Relaxed surfaces of CaEu2Ag2 (R-3)

Miller indices refer to the conventional cell with roughly a = 9.4 Å, c = 18.0 Å. A slab's termination, or an adsorbate's site, needn't be the most stable one. Unless it was free, the lattice is the bulk crystal's, which may come from another functional.

A (10-11) slab (6 Ag, 3 Ca and 6 Eu atoms, net moment 44.9 μB), relaxed in r2SCAN:
15
Lattice="8.0753 0 0 -2.5457 7.6635 0 0 0 21.5888" pbc="T T F"
Ag 6.418 2.112 7.856
Eu 1.589 7.545 7.966
Eu 4.013 4.168 8.338
Ca -2.406 7.616 9.201
Eu 0.181 4.162 9.577
Ag 2.525 1.854 9.845
Ag 2.973 6.264 10.503
Ca 5.53 1.837 10.794
Ag 5.541 5.073 11.086
Ag 0.459 1.819 11.744
Eu 0.257 7.175 12.012
Ca 2.844 3.721 12.388
Eu 4.501 7.169 13.251
Eu -1.151 3.793 13.623
Ag 4.641 1.562 13.732

A (10-11) slab with N added as an adsorbate (6 Ag, 3 Ca, 6 Eu and 1 N atoms, net moment 43.6 μB), relaxed in r2SCAN with the first 8 atoms held:
16
Lattice="8.0753 0 0 -2.5457 7.6635 0 0 0 21.5888" pbc="T T F"
Ag 6.418 2.112 6.606
Eu 1.589 7.545 6.716
Eu 4.013 4.168 7.088
Ca -2.406 7.616 7.951
Eu 0.181 4.162 8.327
Ag 2.525 1.854 8.595
Ag 2.973 6.264 9.253
Ca 5.53 1.837 9.544
Ag 5.541 5.041 9.781
Ag 0.456 1.931 10.468
Eu 0.256 7.201 10.914
Ca 2.885 3.751 11.092
N -1.488 6.042 11.77
Eu 4.681 7.175 12.032
Ag 4.726 1.674 12.508
Eu -1.102 3.98 12.472

A (10-11) slab with N added as an adsorbate (6 Ag, 3 Ca, 6 Eu and 1 N atoms, net moment 44.1 μB), relaxed in r2SCAN with the first 8 atoms held:
16
Lattice="8.0753 0 0 -2.5457 7.6635 0 0 0 21.5888" pbc="T T F"
Ag 6.418 2.112 6.606
Eu 1.589 7.545 6.716
Eu 4.013 4.168 7.088
Ca -2.406 7.616 7.951
Eu 0.181 4.162 8.327
Ag 2.525 1.854 8.595
Ag 2.973 6.264 9.253
Ca 5.53 1.837 9.544
Ag 5.497 5.136 9.992
Ag 0.335 1.613 10.544
Eu 0.254 7.131 10.857
Ca 2.696 3.667 11.078
N 1.397 5.382 11.932
Eu -0.523 4.103 12.406
Eu 3.385 6.622 12.396
Ag 4.882 1.958 12.456
